Relaxed structures from a DFT study of the aqueous cleavage of the Hf-O bond of Hf(OH)3-OZr(OH)3 (a cluster model of doped or mixed HfO2) by HF; 3 further explicit waters

They can include metastable forms and fragments. Learned potentials proposed many of the starting structures.

The reactants' complex (1 F, 13 H, 1 Hf, 10 O and 1 Zr atoms, singlet), relaxed in B3LYP-D4 in a continuum of water:
26
pbc="F F F"
O 1.954 -2.664 1.955
Zr 1.239 -1.682 0.354
O 2.933 -1.425 -0.689
O 0.531 -3.232 -0.718
O 0.231 -0.123 -0.794
Hf -1.113 1.542 -0.421
O 0.324 2.236 0.841
O -2.319 3.088 -0.32
O -2.354 0.177 0.436
F 0.412 0.134 -3.631
O 1.62 0.148 1.692
O -0.936 1.705 -2.503
O -0.806 -1.676 1.428
H 2.129 -2.379 2.862
H 3.081 -0.902 -1.488
H -0.303 -3.694 -0.559
H 0.16 2.995 1.419
H -0.217 0.882 -3.2
H -3.156 0.452 0.903
H -2.891 3.852 -0.434
H 1.555 0.04 2.653
H 1.147 1.007 1.454
H -1.406 2.382 -3.01
H 0.445 -0.246 -1.739
H -1.474 -0.988 1.115
H -0.789 -1.629 2.396

The products' complex (1 F, 13 H, 1 Hf, 10 O and 1 Zr atoms, singlet), relaxed in B3LYP-D4 in a continuum of water:
26
pbc="F F F"
O 2.499 -0.762 -0.801
Zr 1.301 -2.3 -0.221
O 2.49 -3.083 1.116
O 1.188 -3.885 -1.462
O -0.15 -1.401 -1.726
Hf -0.587 2.19 -0.16
O -0.673 0.682 1.533
O -0.272 3.532 1.33
O -2.848 2.612 0.452
F -0.804 3.559 -1.612
O 1.268 1.688 -0.632
O -0.263 -1.831 1.028
O -1.569 0.659 -1.166
H 3.413 -0.726 -0.482
H 3.077 -3.462 1.777
H 1.763 -4.655 -1.347
H -0.18 0.9 2.338
H 0.147 -1.307 -2.644
H -3.547 2.376 -0.18
H -0.519 -0.305 1.345
H -0.718 -0.576 -1.51
H -3.066 3.502 0.773
H -0.836 3.754 2.083
H -0.379 -2.343 1.843
H 1.732 0.819 -0.696
H -2.47 0.362 -0.981

An intermediate (1 F, 13 H, 1 Hf, 10 O and 1 Zr atoms, singlet), relaxed in B3LYP-D4 in a continuum of water:
26
pbc="F F F"
O 1.431 3.002 -0.854
Zr -0.175 2.178 0.024
O 0.136 2.935 1.866
O -1.59 3.439 -0.651
O 0.915 0.31 0.35
Hf 0.538 -1.841 0.508
O -0.441 -1.533 -1.302
O 2.382 -2.093 -0.915
O 0.266 -3.792 0.549
F 2.081 -1.828 1.822
O -0.816 0.937 -1.785
O -0.973 -1.343 1.803
O -1.863 0.962 1.027
H 2.339 2.676 -0.91
H -0.392 2.745 2.654
H -2.259 3.343 -1.341
H -0.888 -2.241 -1.786
H 3.26 -1.871 -0.565
H 0.188 -4.749 0.528
H 2.324 -1.671 -1.788
H -1.694 1.111 -2.156
H -0.725 -0.077 -1.673
H -1.614 -2 2.108
H 1.816 0.527 0.636
H -1.591 0.046 1.367
H -2.654 0.828 0.484
